Relaxed structures: P4/mbm Ta3B2(100) on Fm-3m Li2Te(110)

6 cells of Ta3B2(100) on 4 of Li2Te(110), with [001] along [001]; the film is strained by −0.9% and −1.2% in the plane and +0.5% along its normal. The learned potential PET-MAD placed the film on the substrate, for up to three pairs of terminations. DFT then relaxed up to 6 Å on each side of the interface, with the rest of the substrate held and the rest of the film rigid, and the same atoms of each slab alone.

The interface (48 B, 64 Li, 72 Ta and 32 Te atoms), relaxed in r2SCAN+rVV10:
216
Lattice="0 6.484 0 -18.3396 0 0 0 0 43.2" pbc="T T F"
Te -16.039 3.242 7.027
Te -11.454 3.242 7.027
Te -6.869 3.242 7.027
Te -2.284 3.242 7.027
Li -18.331 1.809 7.2
Li -13.746 1.809 7.2
Li -9.161 1.809 7.2
Li -4.576 1.809 7.2
Li -18.333 4.674 7.202
Li -13.748 4.674 7.202
Li -9.163 4.674 7.202
Li -4.578 4.674 7.202
Te -18.337 0 9.288
Te -13.752 0 9.288
Te -9.167 0 9.288
Te -4.582 0 9.288
Li -16.046 1.647 9.306
Li -11.461 1.647 9.306
Li -6.876 1.647 9.306
Li -2.291 1.647 9.306
Li -16.046 4.837 9.301
Li -11.461 4.837 9.301
Li -6.877 4.837 9.301
Li -2.292 4.837 9.301
Li -13.755 1.621 11.595
Li -9.17 1.621 11.595
Li -4.585 1.621 11.595
Li 0 1.621 11.595
Te -16.047 3.242 11.595
Te -11.462 3.242 11.595
Te -6.877 3.242 11.595
Te -2.292 3.242 11.595
Li -13.755 4.863 11.595
Li -9.17 4.863 11.595
Li -4.585 4.863 11.595
Li 0 4.863 11.595
Te -13.755 0 13.888
Te -9.17 0 13.888
Te -4.585 0 13.888
Te 0 0 13.888
Li -16.047 1.621 13.888
Li -11.462 1.621 13.888
Li -6.877 1.621 13.888
Li -2.292 1.621 13.888
Li -16.047 4.863 13.888
Li -11.462 4.863 13.888
Li -6.877 4.863 13.888
Li -2.292 4.863 13.888
Li -13.755 1.621 16.18
Li -9.17 1.621 16.18
Li -4.585 1.621 16.18
Li 0 1.621 16.18
Te -16.047 3.242 16.18
Te -11.462 3.242 16.18
Te -6.877 3.242 16.18
Te -2.292 3.242 16.18
Li -13.755 4.863 16.18
Li -9.17 4.863 16.18
Li -4.585 4.863 16.18
Li 0 4.863 16.18
Te -13.755 0 18.473
Te -9.17 0 18.473
Te -4.585 0 18.473
Te 0 0 18.473
Li -16.047 1.621 18.473
Li -11.462 1.621 18.473
Li -6.877 1.621 18.473
Li -2.292 1.621 18.473
Li -16.047 4.863 18.473
Li -11.462 4.863 18.473
Li -6.877 4.863 18.473
Li -2.292 4.863 18.473
Li -13.742 4.516 20.2
Li -0.008 4.747 20.426
Li -18.288 1.49 20.597
Te -16.048 3.276 20.582
Li -13.855 1.621 20.702
Te -11.545 3.216 20.748
Li -9.175 4.747 20.734
Li -9.198 1.639 20.835
Li -4.505 1.631 20.925
Te -2.099 3.136 20.867
Te -6.878 3.196 20.949
Li -4.499 4.705 20.857
Li -17.732 3.113 22.715
Te -17.842 6.185 22.663
Li -15.361 4.986 22.823
Te -9.614 6.333 23.029
Te -3.673 6.343 22.983
Li -12.648 3.085 23.257
Li -12.488 6.23 23.321
Te -14.66 1.308 23.404
Li -1.695 4.527 23.582
Li -1.498 1.466 23.843
Li -7.464 4.53 23.794
Li -7.41 1.544 23.871
Ta -17.002 1.367 25.016
Ta -4.73 4.663 25.038
Ta -10.785 1.457 25.093
Ta -4.697 1.465 25.058
Ta -17.093 4.719 25.058
Ta -10.801 4.662 25.084
B -0.226 3.021 25.453
B -6.332 3.055 25.474
B -6.301 6.306 25.503
B -12.351 3.057 25.553
B -12.324 6.311 25.587
B -0.217 6.315 25.644
Ta -14.861 3.093 25.77
Ta -14.828 6.252 25.838
Ta -8.703 6.299 25.919
Ta -2.646 6.277 25.93
Ta -8.749 3.063 25.992
Ta -2.679 3.072 25.982
B -17.208 3.036 26.706
B -4.994 6.302 26.737
B -11.096 3.058 26.807
B -5.03 3.063 26.759
B -17.187 6.301 26.773
B -11.064 6.302 26.803
Ta -0.707 1.445 27.148
Ta -12.902 1.441 27.154
Ta -6.812 1.435 27.154
Ta -12.911 4.674 27.153
Ta -6.813 4.679 27.155
Ta -0.718 4.655 27.17
Ta -15.921 1.437 27.974
Ta -9.821 1.434 28.038
Ta -3.723 1.433 28.017
Ta -15.926 4.669 27.99
Ta -9.82 4.679 28.035
Ta -3.726 4.678 28.017
B -14.211 3.055 28.434
B -14.215 6.295 28.428
B -8.102 6.299 28.442
B -2.003 6.297 28.45
B -1.997 3.05 28.46
B -8.095 3.056 28.457
Ta -17.915 3.052 29.123
Ta -11.812 3.057 29.14
Ta -5.699 3.055 29.136
Ta -17.919 6.297 29.13
Ta -11.812 6.297 29.145
Ta -5.703 6.297 29.132
B -15.537 3.053 29.759
B -9.425 3.055 29.794
B -3.315 3.054 29.789
B -15.54 6.297 29.76
B -9.424 6.298 29.792
B -3.312 6.298 29.783
Ta -13.791 1.434 30.225
Ta -7.678 1.434 30.225
Ta -1.565 1.434 30.225
Ta -13.791 4.676 30.225
Ta -7.678 4.676 30.225
Ta -1.565 4.676 30.225
Ta -16.847 1.433 31.125
Ta -10.734 1.433 31.125
Ta -4.621 1.433 31.125
Ta -16.847 4.675 31.125
Ta -10.734 4.675 31.125
Ta -4.621 4.675 31.125
B -12.486 3.054 31.562
B -6.372 3.054 31.562
B -0.259 3.054 31.562
B -12.486 6.296 31.562
B -6.372 6.296 31.562
B -0.259 6.296 31.562
Ta -14.865 3.054 32.209
Ta -8.752 3.054 32.209
Ta -2.638 3.054 32.209
Ta -14.865 6.296 32.209
Ta -8.752 6.296 32.209
Ta -2.638 6.296 32.209
B -17.265 3.055 32.892
B -11.152 3.055 32.892
B -5.039 3.055 32.892
B -17.265 6.297 32.892
B -11.152 6.297 32.892
B -5.039 6.297 32.892
Ta -12.889 1.433 33.336
Ta -6.776 1.433 33.336
Ta -0.663 1.433 33.336
Ta -12.889 4.675 33.336
Ta -6.776 4.675 33.336
Ta -0.663 4.675 33.336
Ta -15.961 1.433 34.172
Ta -9.848 1.433 34.172
Ta -3.734 1.433 34.172
Ta -15.961 4.675 34.172
Ta -9.848 4.675 34.172
Ta -3.734 4.675 34.172
B -14.136 3.054 34.579
B -8.023 3.054 34.579
B -1.909 3.054 34.579
B -14.136 6.296 34.579
B -8.023 6.296 34.579
B -1.909 6.296 34.579
Ta -17.921 3.051 35.469
Ta -11.808 3.051 35.469
Ta -5.695 3.051 35.469
Ta -17.921 6.293 35.469
Ta -11.808 6.293 35.469
Ta -5.695 6.293 35.469
B -15.477 3.054 35.769
B -9.364 3.054 35.769
B -3.251 3.054 35.769
B -15.477 6.296 35.769
B -9.364 6.296 35.769
B -3.251 6.296 35.769
Ta -13.979 1.433 36.256
Ta -7.866 1.433 36.256
Ta -1.753 1.433 36.256
Ta -13.979 4.675 36.256
Ta -7.866 4.675 36.256
Ta -1.753 4.675 36.256

The strained slab of P4/mbm Ta3B2(100) alone (48 B and 72 Ta atoms), relaxed in r2SCAN+rVV10:
120
Lattice="0 6.484 0 -18.3396 0 0 0 0 25.6" pbc="T T F"
Ta -17.01 1.433 7.2
Ta -10.897 1.433 7.2
Ta -4.784 1.433 7.2
Ta -17.01 4.675 7.2
Ta -10.897 4.675 7.2
Ta -4.784 4.675 7.2
B -12.384 3.054 7.685
B -6.271 3.054 7.685
B -0.158 3.054 7.685
B -12.384 6.296 7.685
B -6.271 6.296 7.685
B -0.158 6.296 7.685
Ta -14.855 3.054 7.999
Ta -8.742 3.054 7.999
Ta -2.629 3.054 7.999
Ta -14.855 6.296 7.999
Ta -8.742 6.296 7.999
Ta -2.629 6.296 7.999
B -17.186 3.054 8.894
B -11.073 3.054 8.894
B -4.96 3.054 8.894
B -17.186 6.296 8.894
B -11.073 6.296 8.894
B -4.96 6.296 8.894
Ta -12.94 1.433 9.283
Ta -6.826 1.433 9.283
Ta -0.713 1.433 9.283
Ta -12.94 4.675 9.283
Ta -6.826 4.675 9.283
Ta -0.713 4.675 9.283
Ta -15.941 1.433 10.133
Ta -9.828 1.433 10.133
Ta -3.714 1.433 10.133
Ta -15.941 4.675 10.133
Ta -9.828 4.675 10.133
Ta -3.714 4.675 10.133
B -14.231 3.054 10.572
B -8.118 3.054 10.572
B -2.004 3.054 10.572
B -14.231 6.296 10.572
B -8.118 6.296 10.572
B -2.004 6.296 10.572
Ta -17.935 3.054 11.255
Ta -11.822 3.054 11.255
Ta -5.709 3.054 11.255
Ta -17.935 6.296 11.255
Ta -11.822 6.296 11.255
Ta -5.709 6.296 11.255
B -15.55 3.054 11.906
B -9.436 3.054 11.906
B -3.323 3.054 11.906
B -15.55 6.296 11.906
B -9.436 6.296 11.906
B -3.323 6.296 11.906
Ta -13.801 1.433 12.351
Ta -7.688 1.433 12.351
Ta -1.574 1.433 12.351
Ta -13.801 4.676 12.351
Ta -7.688 4.676 12.351
Ta -1.574 4.676 12.351
Ta -16.857 1.433 13.251
Ta -10.744 1.433 13.251
Ta -4.63 1.433 13.251
Ta -16.857 4.675 13.251
Ta -10.744 4.675 13.251
Ta -4.63 4.675 13.251
B -12.495 3.053 13.688
B -6.382 3.053 13.688
B -0.269 3.053 13.688
B -12.495 6.295 13.688
B -6.382 6.295 13.688
B -0.269 6.295 13.688
Ta -14.874 3.054 14.335
Ta -8.761 3.054 14.335
Ta -2.648 3.054 14.335
Ta -14.874 6.296 14.335
Ta -8.761 6.296 14.335
Ta -2.648 6.296 14.335
B -17.275 3.054 15.018
B -11.161 3.054 15.018
B -5.048 3.054 15.018
B -17.275 6.296 15.018
B -11.161 6.296 15.018
B -5.048 6.296 15.018
Ta -12.899 1.432 15.462
Ta -6.785 1.432 15.462
Ta -0.672 1.432 15.462
Ta -12.899 4.674 15.462
Ta -6.785 4.674 15.462
Ta -0.672 4.674 15.462
Ta -15.97 1.432 16.298
Ta -9.857 1.432 16.298
Ta -3.744 1.432 16.298
Ta -15.97 4.674 16.298
Ta -9.857 4.674 16.298
Ta -3.744 4.674 16.298
B -14.145 3.053 16.705
B -8.032 3.053 16.705
B -1.919 3.053 16.705
B -14.145 6.295 16.705
B -8.032 6.295 16.705
B -1.919 6.295 16.705
Ta -17.931 3.05 17.595
Ta -11.818 3.05 17.595
Ta -5.705 3.05 17.595
Ta -17.931 6.293 17.595
Ta -11.818 6.293 17.595
Ta -5.705 6.293 17.595
B -15.487 3.053 17.895
B -9.374 3.053 17.895
B -3.261 3.053 17.895
B -15.487 6.295 17.895
B -9.374 6.295 17.895
B -3.261 6.295 17.895
Ta -13.989 1.432 18.382
Ta -7.876 1.432 18.382
Ta -1.763 1.432 18.382
Ta -13.989 4.674 18.382
Ta -7.876 4.674 18.382
Ta -1.763 4.674 18.382

The interface (48 B, 64 Li, 72 Ta and 32 Te atoms), relaxed in r2SCAN+rVV10:
216
Lattice="0 6.484 0 -18.3396 0 0 0 0 43.2" pbc="T T F"
Te -16.039 3.242 6.982
Te -11.454 3.242 6.982
Te -6.869 3.242 6.982
Te -2.284 3.242 6.982
Li -18.331 1.809 7.154
Li -13.746 1.809 7.154
Li -9.161 1.809 7.154
Li -4.576 1.809 7.154
Li -18.333 4.674 7.156
Li -13.748 4.674 7.156
Li -9.163 4.674 7.156
Li -4.578 4.674 7.156
Te -18.337 0 9.243
Te -13.752 0 9.243
Te -9.167 0 9.243
Te -4.582 0 9.243
Li -16.046 1.647 9.26
Li -11.461 1.647 9.26
Li -6.876 1.647 9.26
Li -2.291 1.647 9.26
Li -16.046 4.837 9.255
Li -11.461 4.837 9.255
Li -6.877 4.837 9.255
Li -2.292 4.837 9.255
Li -13.755 1.621 11.55
Li -9.17 1.621 11.55
Li -4.585 1.621 11.55
Li 0 1.621 11.55
Te -16.047 3.242 11.55
Te -11.462 3.242 11.55
Te -6.877 3.242 11.55
Te -2.292 3.242 11.55
Li -13.755 4.863 11.55
Li -9.17 4.863 11.55
Li -4.585 4.863 11.55
Li 0 4.863 11.55
Te -13.755 0 13.842
Te -9.17 0 13.842
Te -4.585 0 13.842
Te 0 0 13.842
Li -16.047 1.621 13.842
Li -11.462 1.621 13.842
Li -6.877 1.621 13.842
Li -2.292 1.621 13.842
Li -16.047 4.863 13.842
Li -11.462 4.863 13.842
Li -6.877 4.863 13.842
Li -2.292 4.863 13.842
Li -13.755 1.621 16.135
Li -9.17 1.621 16.135
Li -4.585 1.621 16.135
Li 0 1.621 16.135
Te -16.047 3.242 16.135
Te -11.462 3.242 16.135
Te -6.877 3.242 16.135
Te -2.292 3.242 16.135
Li -13.755 4.863 16.135
Li -9.17 4.863 16.135
Li -4.585 4.863 16.135
Li 0 4.863 16.135
Te -13.755 0 18.427
Te -9.17 0 18.427
Te -4.585 0 18.427
Te 0 0 18.427
Li -16.047 1.621 18.427
Li -11.462 1.621 18.427
Li -6.877 1.621 18.427
Li -2.292 1.621 18.427
Li -16.047 4.863 18.427
Li -11.462 4.863 18.427
Li -6.877 4.863 18.427
Li -2.292 4.863 18.427
Te -6.872 3.295 20.529
Li -13.756 1.734 20.61
Li -9.188 1.716 20.642
Li -13.745 4.75 20.618
Li -9.277 4.776 20.63
Li -4.521 1.651 20.66
Li -0.039 1.709 20.676
Li -0.044 4.78 20.681
Li -4.452 4.896 20.739
Te -16.087 3.246 20.786
Te -11.437 3.225 20.795
Te -2.358 3.239 20.897
Li -6.973 6.216 20.933
Te -14.035 0.006 22.623
Te -8.889 0.001 22.767
Te -0.139 0.009 22.856
Li -5.732 3.108 22.887
Te -5.349 0.097 23.016
Li -16.219 1.705 23.437
Li -10.726 1.775 23.449
Li -10.741 4.724 23.447
Li -16.221 4.796 23.439
Li -2.98 0.01 24.022
Li -3.124 3.256 23.979
Ta -7.409 1.706 24.772
Ta -7.383 4.794 24.762
Ta -13.385 1.525 24.897
Ta -0.938 1.797 24.873
Ta -0.939 4.71 24.875
Ta -13.39 4.978 24.897
B -3.275 1.646 25.697
B -3.277 4.86 25.695
B -9.451 1.635 25.805
B -15.508 1.657 25.785
B -15.51 4.847 25.786
B -9.439 4.867 25.799
Ta -17.352 0.011 26.04
Ta -11.239 0.009 26.045
Ta -5.2 0.007 25.983
Ta -11.267 3.252 26.016
Ta -5.19 3.253 26.007
Ta -17.302 3.253 26.082
Ta -8.166 0.01 26.943
Ta -2.051 0.011 26.882
Ta -2.05 3.253 26.924
Ta -14.274 0.01 26.974
Ta -14.258 3.252 26.991
Ta -8.164 3.252 26.969
B -12.527 1.628 27.302
B -6.426 1.633 27.275
B -0.3 1.629 27.307
B -12.526 4.876 27.302
B -6.425 4.871 27.276
B -0.3 4.876 27.307
Ta -16.286 1.623 28.044
Ta -10.182 1.628 28.041
Ta -4.071 1.622 27.982
Ta -16.286 4.882 28.044
Ta -10.181 4.875 28.038
Ta -4.071 4.882 27.983
B -13.884 1.636 28.723
B -7.77 1.627 28.699
B -1.664 1.625 28.688
B -13.884 4.869 28.723
B -7.769 4.878 28.698
B -1.664 4.881 28.688
Ta -18.253 0.01 29.118
Ta -12.133 0.01 29.133
Ta -6.018 0.01 29.115
Ta -18.247 3.252 29.132
Ta -12.128 3.252 29.132
Ta -6.013 3.252 29.12
Ta -15.183 0.011 30.035
Ta -9.069 0.01 30.029
Ta -2.963 0.011 30.007
Ta -15.182 3.252 30.036
Ta -9.071 3.253 30.03
Ta -2.962 3.253 30.009
B -16.935 1.631 30.453
B -10.821 1.631 30.453
B -4.708 1.631 30.453
B -16.935 4.873 30.453
B -10.821 4.873 30.453
B -4.708 4.873 30.453
Ta -13.212 1.631 31.125
Ta -7.099 1.631 31.125
Ta -0.986 1.631 31.125
Ta -13.212 4.873 31.125
Ta -7.099 4.873 31.125
Ta -0.986 4.873 31.125
B -15.598 1.633 31.782
B -9.485 1.633 31.782
B -3.372 1.633 31.782
B -15.598 4.875 31.782
B -9.485 4.875 31.782
B -3.372 4.875 31.782
Ta -17.366 0.011 32.228
Ta -11.253 0.011 32.228
Ta -5.14 0.011 32.228
Ta -17.366 3.253 32.228
Ta -11.253 3.253 32.228
Ta -5.14 3.253 32.228
Ta -14.28 0.01 33.107
Ta -8.167 0.01 33.107
Ta -2.054 0.01 33.107
Ta -14.28 3.252 33.107
Ta -8.167 3.252 33.107
Ta -2.054 3.252 33.107
B -12.541 1.631 33.596
B -6.428 1.631 33.596
B -0.315 1.631 33.596
B -12.541 4.873 33.596
B -6.428 4.873 33.596
B -0.315 4.873 33.596
Ta -16.262 1.631 34.178
Ta -10.149 1.631 34.178
Ta -4.036 1.631 34.178
Ta -16.262 4.873 34.178
Ta -10.149 4.873 34.178
Ta -4.036 4.873 34.178
B -13.914 1.628 34.867
B -7.801 1.628 34.867
B -1.688 1.628 34.867
B -13.914 4.87 34.867
B -7.801 4.87 34.867
B -1.688 4.87 34.867
Ta -18.267 0.01 35.393
Ta -12.154 0.01 35.393
Ta -6.04 0.01 35.393
Ta -18.267 3.252 35.393
Ta -12.154 3.252 35.393
Ta -6.04 3.252 35.393
Ta -15.239 0.01 36.166
Ta -9.126 0.01 36.166
Ta -3.013 0.01 36.166
Ta -15.239 3.252 36.166
Ta -9.126 3.252 36.166
Ta -3.013 3.252 36.166
B -16.854 1.631 36.361
B -10.74 1.631 36.361
B -4.627 1.631 36.361
B -16.854 4.873 36.361
B -10.74 4.873 36.361
B -4.627 4.873 36.361

The strained slab of P4/mbm Ta3B2(100) alone (48 B and 72 Ta atoms), relaxed in r2SCAN+rVV10:
120
Lattice="0 6.484 0 -18.3396 0 0 0 0 25.6" pbc="T T F"
Ta -13.412 1.642 7.076
Ta -7.299 1.645 7.075
Ta -1.186 1.643 7.076
Ta -13.413 4.883 7.075
Ta -7.299 4.88 7.075
Ta -1.187 4.881 7.075
B -15.568 1.642 7.926
B -9.455 1.641 7.926
B -3.341 1.641 7.926
B -15.568 4.884 7.926
B -9.455 4.885 7.926
B -3.341 4.885 7.926
Ta -17.366 0.021 8.119
Ta -11.253 0.021 8.119
Ta -5.14 0.021 8.119
Ta -17.365 3.263 8.119
Ta -11.252 3.263 8.118
Ta -5.139 3.263 8.119
Ta -14.298 0.021 9.089
Ta -8.185 0.021 9.089
Ta -2.072 0.021 9.089
Ta -14.298 3.263 9.089
Ta -8.185 3.263 9.089
Ta -2.072 3.263 9.089
B -12.547 1.642 9.412
B -6.434 1.642 9.412
B -0.321 1.642 9.412
B -12.547 4.884 9.412
B -6.434 4.884 9.412
B -0.321 4.884 9.412
Ta -16.327 1.642 10.164
Ta -10.214 1.642 10.164
Ta -4.101 1.642 10.164
Ta -16.327 4.884 10.164
Ta -10.214 4.884 10.164
Ta -4.101 4.884 10.164
B -13.914 1.642 10.859
B -7.801 1.642 10.859
B -1.688 1.642 10.859
B -13.914 4.884 10.859
B -7.801 4.884 10.859
B -1.688 4.884 10.859
Ta -18.274 0.021 11.253
Ta -12.161 0.021 11.253
Ta -6.048 0.021 11.253
Ta -18.274 3.263 11.253
Ta -12.161 3.263 11.253
Ta -6.048 3.263 11.253
Ta -15.212 0.021 12.165
Ta -9.098 0.021 12.165
Ta -2.985 0.021 12.165
Ta -15.212 3.263 12.165
Ta -9.099 3.263 12.165
Ta -2.985 3.263 12.165
B -16.959 1.641 12.592
B -10.846 1.641 12.592
B -4.733 1.641 12.592
B -16.959 4.883 12.592
B -10.846 4.883 12.592
B -4.733 4.883 12.592
Ta -13.237 1.642 13.264
Ta -7.124 1.642 13.264
Ta -1.01 1.642 13.264
Ta -13.237 4.884 13.264
Ta -7.124 4.884 13.264
Ta -1.01 4.884 13.264
B -15.623 1.643 13.921
B -9.51 1.643 13.921
B -3.397 1.643 13.921
B -15.623 4.885 13.921
B -9.51 4.885 13.921
B -3.397 4.885 13.921
Ta -17.391 0.021 14.366
Ta -11.278 0.021 14.366
Ta -5.165 0.021 14.366
Ta -17.391 3.263 14.366
Ta -11.278 3.263 14.366
Ta -5.165 3.263 14.366
Ta -14.305 0.021 15.246
Ta -8.192 0.021 15.246
Ta -2.079 0.021 15.246
Ta -14.305 3.263 15.246
Ta -8.192 3.263 15.246
Ta -2.079 3.263 15.246
B -12.566 1.641 15.735
B -6.453 1.641 15.735
B -0.34 1.641 15.735
B -12.566 4.883 15.735
B -6.453 4.883 15.735
B -0.34 4.883 15.735
Ta -16.287 1.642 16.317
Ta -10.174 1.642 16.317
Ta -4.061 1.642 16.317
Ta -16.287 4.884 16.317
Ta -10.174 4.884 16.317
Ta -4.061 4.884 16.317
B -13.939 1.639 17.006
B -7.826 1.639 17.006
B -1.712 1.639 17.006
B -13.939 4.881 17.006
B -7.826 4.881 17.006
B -1.712 4.881 17.006
Ta -18.292 0.021 17.532
Ta -12.178 0.021 17.532
Ta -6.065 0.021 17.532
Ta -18.292 3.263 17.532
Ta -12.178 3.263 17.532
Ta -6.065 3.263 17.532
Ta -15.264 0.021 18.305
Ta -9.151 0.021 18.305
Ta -3.038 0.021 18.305
Ta -15.264 3.263 18.305
Ta -9.151 3.263 18.305
Ta -3.038 3.263 18.305
B -16.878 1.642 18.5
B -10.765 1.642 18.5
B -4.652 1.642 18.5
B -16.878 4.884 18.5
B -10.765 4.884 18.5
B -4.652 4.884 18.5

The interface (48 B, 64 Li, 72 Ta and 32 Te atoms), relaxed in r2SCAN+rVV10:
216
Lattice="0 6.484 0 -18.3396 0 0 0 0 43.2" pbc="T T F"
Te -16.039 3.242 6.884
Te -11.454 3.242 6.884
Te -6.869 3.242 6.884
Te -2.284 3.242 6.884
Li -18.331 1.809 7.056
Li -13.746 1.809 7.056
Li -9.161 1.809 7.056
Li -4.576 1.809 7.056
Li -18.333 4.674 7.058
Li -13.748 4.674 7.058
Li -9.163 4.674 7.058
Li -4.578 4.674 7.058
Te -18.337 0 9.144
Te -13.752 0 9.144
Te -9.167 0 9.144
Te -4.582 0 9.144
Li -16.046 1.647 9.162
Li -11.461 1.647 9.162
Li -6.876 1.647 9.162
Li -2.291 1.647 9.162
Li -16.046 4.837 9.157
Li -11.461 4.837 9.157
Li -6.877 4.837 9.157
Li -2.292 4.837 9.157
Li -13.755 1.621 11.452
Li -9.17 1.621 11.452
Li -4.585 1.621 11.452
Li 0 1.621 11.452
Te -16.047 3.242 11.452
Te -11.462 3.242 11.452
Te -6.877 3.242 11.452
Te -2.292 3.242 11.452
Li -13.755 4.863 11.452
Li -9.17 4.863 11.452
Li -4.585 4.863 11.452
Li 0 4.863 11.452
Te -13.755 0 13.744
Te -9.17 0 13.744
Te -4.585 0 13.744
Te 0 0 13.744
Li -16.047 1.621 13.744
Li -11.462 1.621 13.744
Li -6.877 1.621 13.744
Li -2.292 1.621 13.744
Li -16.047 4.863 13.744
Li -11.462 4.863 13.744
Li -6.877 4.863 13.744
Li -2.292 4.863 13.744
Li -13.755 1.621 16.036
Li -9.17 1.621 16.036
Li -4.585 1.621 16.036
Li 0 1.621 16.036
Te -16.047 3.242 16.036
Te -11.462 3.242 16.036
Te -6.877 3.242 16.036
Te -2.292 3.242 16.036
Li -13.755 4.863 16.036
Li -9.17 4.863 16.036
Li -4.585 4.863 16.036
Li 0 4.863 16.036
Te -13.755 0 18.329
Te -9.17 0 18.329
Te -4.585 0 18.329
Te 0 0 18.329
Li -16.047 1.621 18.329
Li -11.462 1.621 18.329
Li -6.877 1.621 18.329
Li -2.292 1.621 18.329
Li -16.047 4.863 18.329
Li -11.462 4.863 18.329
Li -6.877 4.863 18.329
Li -2.292 4.863 18.329
Li -4.587 1.897 20.373
Li -9.19 4.651 20.369
Te -11.407 3.017 20.511
Li -13.656 4.694 20.545
Li -13.732 1.487 20.635
Li -0.046 1.81 20.552
Te -16.002 3.24 20.627
Te -6.917 3.292 20.576
Li -8.973 1.505 20.657
Te -2.344 3.464 20.674
Li -4.758 4.98 20.695
Li -0.003 4.982 20.721
Li -11.249 1.21 22.616
Te -5.027 0.639 22.796
Li -11.279 4.229 22.753
Li -15.927 5.018 22.85
Te -0.279 0.381 22.876
Te -9.254 5.988 22.884
Te -13.42 6.124 22.908
Li -15.428 2.008 23.083
Li -2.761 2.281 23.14
Li -2.799 5.309 23.099
Li -7.616 3.816 23.359
Li -7.43 0.953 23.883
B -9.841 0.898 24.837
B -3.575 0.768 24.907
B -16.012 3.988 24.902
B -9.885 3.989 24.92
B -3.659 3.997 24.899
B -15.942 0.797 25.004
Ta -17.636 2.374 25.147
Ta -5.362 2.454 25.133
Ta -5.348 5.539 25.143
Ta -11.509 5.692 25.092
Ta -11.511 2.456 25.234
Ta -17.63 5.591 25.172
Ta -8.411 5.615 25.929
Ta -14.527 5.667 25.856
Ta -14.572 2.408 25.993
Ta -2.282 2.389 25.999
Ta -8.426 2.46 25.965
Ta -2.27 5.645 25.99
B -12.805 0.803 26.448
B -6.669 0.78 26.4
B -6.648 4.026 26.443
B -0.556 0.772 26.493
B -12.788 4.046 26.454
B -0.532 4.006 26.47
Ta -10.428 0.778 27.104
Ta -4.325 0.767 27.09
Ta -4.292 4.018 27.148
Ta -16.559 0.77 27.164
Ta -16.53 4.015 27.155
Ta -10.429 4.048 27.153
B -14.151 0.78 27.724
B -8.032 0.786 27.685
B -1.917 0.774 27.748
B -14.147 4.04 27.714
B -8.025 4.037 27.727
B -1.906 4.019 27.745
Ta -12.418 2.413 28.221
Ta -6.301 2.404 28.198
Ta -0.179 2.4 28.23
Ta -6.301 5.645 28.199
Ta -0.176 5.632 28.23
Ta -12.417 5.659 28.201
Ta -15.424 2.405 29.101
Ta -9.318 2.405 29.094
Ta -3.206 2.397 29.096
Ta -15.421 5.644 29.095
Ta -3.204 5.646 29.097
Ta -9.315 5.656 29.089
B -11.085 0.788 29.535
B -4.973 0.781 29.529
B -11.088 4.032 29.545
B -4.976 4.023 29.542
B -17.196 0.78 29.554
B -17.193 4.022 29.551
Ta -13.478 0.782 30.211
Ta -7.364 0.782 30.211
Ta -1.251 0.782 30.211
Ta -13.478 4.024 30.211
Ta -7.364 4.024 30.211
Ta -1.251 4.024 30.211
B -15.868 0.786 30.884
B -9.755 0.786 30.884
B -3.642 0.786 30.884
B -15.868 4.028 30.884
B -9.755 4.028 30.884
B -3.642 4.028 30.884
Ta -17.618 2.404 31.3
Ta -11.505 2.404 31.3
Ta -5.392 2.404 31.3
Ta -17.618 5.646 31.3
Ta -11.505 5.646 31.3
Ta -5.392 5.646 31.3
Ta -14.566 2.405 32.206
Ta -8.453 2.405 32.206
Ta -2.339 2.405 32.206
Ta -14.566 5.647 32.206
Ta -8.453 5.647 32.206
Ta -2.339 5.647 32.206
B -12.819 0.783 32.615
B -6.706 0.783 32.615
B -0.593 0.783 32.615
B -12.819 4.025 32.615
B -6.706 4.025 32.615
B -0.593 4.025 32.615
Ta -16.522 0.782 33.306
Ta -10.409 0.782 33.306
Ta -4.296 0.782 33.306
Ta -16.522 4.024 33.306
Ta -10.409 4.024 33.306
Ta -4.296 4.024 33.306
B -14.181 0.781 34.027
B -8.068 0.781 34.027
B -1.955 0.781 34.027
B -14.181 4.023 34.027
B -8.068 4.023 34.027
B -1.955 4.023 34.027
Ta -12.441 2.402 34.375
Ta -6.328 2.402 34.375
Ta -0.214 2.402 34.375
Ta -12.441 5.644 34.375
Ta -6.328 5.644 34.375
Ta -0.214 5.644 34.375
Ta -15.477 2.403 35.312
Ta -9.364 2.403 35.312
Ta -3.251 2.403 35.312
Ta -15.477 5.646 35.312
Ta -9.364 5.646 35.312
Ta -3.251 5.646 35.312
B -17.275 0.782 35.516
B -11.162 0.782 35.516
B -5.049 0.782 35.516
B -17.275 4.024 35.516
B -11.162 4.024 35.516
B -5.049 4.024 35.516
Ta -13.315 0.783 36.369
Ta -7.201 0.783 36.369
Ta -1.088 0.783 36.369
Ta -13.315 4.025 36.369
Ta -7.201 4.025 36.369
Ta -1.088 4.025 36.369
